Relaxed structures from a DFT study of the Al-rich antiphase boundary on (1 0 0) with displacement vector 1/2[1 -1 1] in CsCl-type RhAl

They can include metastable forms and reference structures, such as a clean host or a free molecule. Learned potentials proposed many of the starting structures, and made any amorphous part.

The faulted cell (Al16Rh14), relaxed in r2SCAN:
30
Lattice="2.9785 0 0.0004 0 2.9785 0 0.0058 -0.0003 44.7792" pbc="T T T"
Rh 0 0 0
Al 1.49 1.489 1.49
Rh 0.001 0 2.981
Al 1.49 1.489 4.468
Rh 0.001 0 5.964
Al 1.491 1.489 7.443
Rh 0.002 2.978 8.978
Al 1.492 1.489 10.333
Al 0.003 2.978 12.057
Rh 1.492 1.489 13.411
Al 0.004 2.978 14.947
Rh 1.494 1.489 16.425
Al 0.005 2.978 17.921
Rh 1.494 1.489 19.409
Al 0.006 0 20.899
Rh 1.495 1.489 22.39
Al 0.006 0 23.88
Rh 1.496 1.489 25.37
Al 0.007 0 26.857
Rh 1.496 1.489 28.354
Al 0.008 0 29.832
Rh 1.498 1.489 31.368
Al 0.009 0 32.722
Al 1.499 1.489 34.446
Rh 0.009 0 35.8
Al 1.499 1.489 37.336
Rh 0.01 0 38.814
Al 1.5 1.489 40.311
Rh 0.011 0 41.798
Al 1.5 1.489 43.289
